Relaxed structures: Ta(110) on Ga-ended Ti2GaC(0001) (211 MAX structure)

The metal film is strained to fit the substrate, and the learned potential PET-MAD placed it. DFT then relaxed the substrate's upper half and the film's two nearest planes, with the rest of the film rigid.

The substrate's slab alone (20 C, 20 Ga and 40 Ti atoms), relaxed in r2SCAN+rVV10:
80
Lattice="0 5.3021 0 -15.3059 0 0 0 0 31.5123" pbc="T T F"
Ti -13.776 0.883 5.5
Ti -10.715 0.883 5.5
Ti -7.654 0.883 5.5
Ti -4.592 0.883 5.5
Ti -1.531 0.883 5.5
Ti -12.245 3.534 5.5
Ti -9.184 3.534 5.5
Ti -6.123 3.534 5.5
Ti -3.062 3.534 5.5
Ti -0.001 3.534 5.5
C -12.246 -0.001 6.615
C -9.185 -0.001 6.615
C -6.124 -0.001 6.615
C -3.062 -0.001 6.615
C -0.001 -0.001 6.615
C -13.777 2.651 6.615
C -10.715 2.651 6.615
C -7.654 2.651 6.615
C -4.593 2.651 6.615
C -1.532 2.651 6.615
Ti -12.246 1.767 7.781
Ti -9.185 1.767 7.781
Ti -6.123 1.767 7.781
Ti -3.062 1.767 7.781
Ti -0.001 1.767 7.781
Ti -13.776 4.418 7.781
Ti -10.715 4.418 7.781
Ti -7.654 4.418 7.781
Ti -4.593 4.418 7.781
Ti -1.532 4.418 7.781
Ga -13.775 0.884 9.957
Ga -10.714 0.884 9.957
Ga -7.653 0.884 9.957
Ga -4.592 0.884 9.957
Ga -1.531 0.884 9.957
Ga -12.245 3.535 9.957
Ga -9.184 3.535 9.957
Ga -6.122 3.535 9.957
Ga -3.061 3.535 9.957
Ga 0 3.535 9.957
Ti -12.244 1.766 12.148
Ti -9.183 1.765 12.149
Ti -6.123 1.767 12.148
Ti -3.062 1.769 12.147
Ti 0 1.768 12.146
Ti -13.775 4.418 12.147
Ti -10.714 4.416 12.148
Ti -7.653 4.417 12.149
Ti -4.592 4.418 12.147
Ti -1.531 4.419 12.146
C -6.122 0 13.281
C -3.061 0.002 13.279
C 0 0.002 13.278
C -10.714 2.649 13.281
C -7.653 2.65 13.282
C -13.775 2.651 13.28
C -4.591 2.652 13.28
C -1.531 2.653 13.278
C -12.245 5.301 13.28
C -9.183 5.3 13.282
Ti -13.777 0.884 14.444
Ti -10.714 0.88 14.443
Ti -7.652 0.883 14.448
Ti -4.592 0.885 14.441
Ti -1.531 0.886 14.44
Ti -12.244 3.534 14.443
Ti -9.184 3.532 14.445
Ti -6.122 3.536 14.443
Ti -3.06 3.538 14.445
Ti 0.001 3.538 14.441
Ga -12.244 1.709 16.586
Ga -9.193 1.748 16.583
Ga -6.109 1.778 16.585
Ga -3.071 1.768 16.584
Ga -0.03 1.776 16.576
Ga -13.742 4.406 16.578
Ga -10.713 4.383 16.587
Ga -7.652 4.406 16.586
Ga -4.586 4.426 16.583
Ga -1.509 4.423 16.574

The substrate's slab alone (20 C, 20 Ga and 40 Ti atoms), relaxed in r2SCAN+rVV10:
80
Lattice="0 5.3021 0 -15.3059 0 0 0 0 31.5123" pbc="T T F"
Ti -13.776 0.883 5.5
Ti -10.715 0.883 5.5
Ti -7.654 0.883 5.5
Ti -4.592 0.883 5.5
Ti -1.531 0.883 5.5
Ti -12.245 3.534 5.5
Ti -9.184 3.534 5.5
Ti -6.123 3.534 5.5
Ti -3.062 3.534 5.5
Ti -0.001 3.534 5.5
C -12.246 -0.001 6.615
C -9.185 -0.001 6.615
C -6.124 -0.001 6.615
C -3.062 -0.001 6.615
C -0.001 -0.001 6.615
C -13.777 2.651 6.615
C -10.715 2.651 6.615
C -7.654 2.651 6.615
C -4.593 2.651 6.615
C -1.532 2.651 6.615
Ti -12.246 1.767 7.781
Ti -9.185 1.767 7.781
Ti -6.123 1.767 7.781
Ti -3.062 1.767 7.781
Ti -0.001 1.767 7.781
Ti -13.776 4.418 7.781
Ti -10.715 4.418 7.781
Ti -7.654 4.418 7.781
Ti -4.593 4.418 7.781
Ti -1.532 4.418 7.781
Ga -13.775 0.884 9.957
Ga -10.714 0.884 9.957
Ga -7.653 0.884 9.957
Ga -4.592 0.884 9.957
Ga -1.531 0.884 9.957
Ga -12.245 3.535 9.957
Ga -9.184 3.535 9.957
Ga -6.122 3.535 9.957
Ga -3.061 3.535 9.957
Ga 0 3.535 9.957
Ti -12.245 1.767 12.141
Ti -9.184 1.767 12.141
Ti -6.122 1.767 12.141
Ti -3.061 1.767 12.141
Ti 0 1.767 12.141
Ti -13.775 4.418 12.141
Ti -10.714 4.418 12.141
Ti -7.653 4.418 12.141
Ti -4.592 4.418 12.141
Ti -1.531 4.418 12.141
C -12.245 0 13.272
C -9.183 0 13.272
C -6.122 0 13.272
C -3.061 0 13.272
C 0 0 13.272
C -13.775 2.651 13.272
C -10.714 2.651 13.272
C -7.653 2.651 13.272
C -4.592 2.651 13.272
C -1.53 2.651 13.272
Ti -13.775 0.883 14.435
Ti -10.714 0.883 14.435
Ti -7.653 0.883 14.435
Ti -4.591 0.883 14.435
Ti -1.53 0.883 14.435
Ti -12.244 3.534 14.435
Ti -9.183 3.534 14.435
Ti -6.122 3.534 14.435
Ti -3.061 3.534 14.435
Ti 0 3.534 14.435
Ga -12.246 1.767 16.573
Ga -9.184 1.767 16.573
Ga -6.123 1.767 16.573
Ga -3.062 1.767 16.573
Ga -0.001 1.767 16.573
Ga -13.776 4.418 16.573
Ga -10.715 4.418 16.573
Ga -7.654 4.418 16.573
Ga -4.593 4.418 16.573
Ga -1.531 4.418 16.573

The strained film alone (44 Ta atoms), relaxed in r2SCAN+rVV10:
44
Lattice="0 5.3021 0 -15.3059 0 0 0 0 31.5123" pbc="T T F"
Ta -5.269 0.476 18.876
Ta -2.486 0.958 18.876
Ta -15.009 1.44 18.876
Ta -12.226 1.922 18.876
Ta -9.443 2.404 18.876
Ta -6.66 2.886 18.876
Ta -3.877 3.368 18.876
Ta -1.095 3.85 18.876
Ta -13.617 4.332 18.876
Ta -10.835 4.814 18.876
Ta -8.052 5.296 18.876
Ta -12.922 0.475 21.183
Ta -10.139 0.957 21.183
Ta -7.356 1.439 21.183
Ta -4.573 1.921 21.183
Ta -1.79 2.403 21.183
Ta -14.313 2.885 21.183
Ta -11.53 3.367 21.183
Ta -8.747 3.849 21.183
Ta -5.964 4.331 21.183
Ta -3.182 4.813 21.183
Ta -0.399 5.295 21.183
Ta -5.268 0.472 23.528
Ta -2.485 0.954 23.528
Ta -15.008 1.436 23.528
Ta -12.225 1.918 23.528
Ta -9.442 2.4 23.528
Ta -6.659 2.882 23.528
Ta -3.876 3.364 23.528
Ta -1.093 3.846 23.528
Ta -13.616 4.328 23.528
Ta -10.833 4.81 23.528
Ta -8.051 5.293 23.528
Ta -12.921 0.472 25.858
Ta -10.138 0.954 25.858
Ta -7.355 1.436 25.858
Ta -4.572 1.918 25.858
Ta -1.789 2.4 25.858
Ta -14.312 2.882 25.858
Ta -11.529 3.364 25.858
Ta -8.746 3.846 25.858
Ta -5.963 4.328 25.858
Ta -3.181 4.81 25.858
Ta -0.398 5.292 25.858
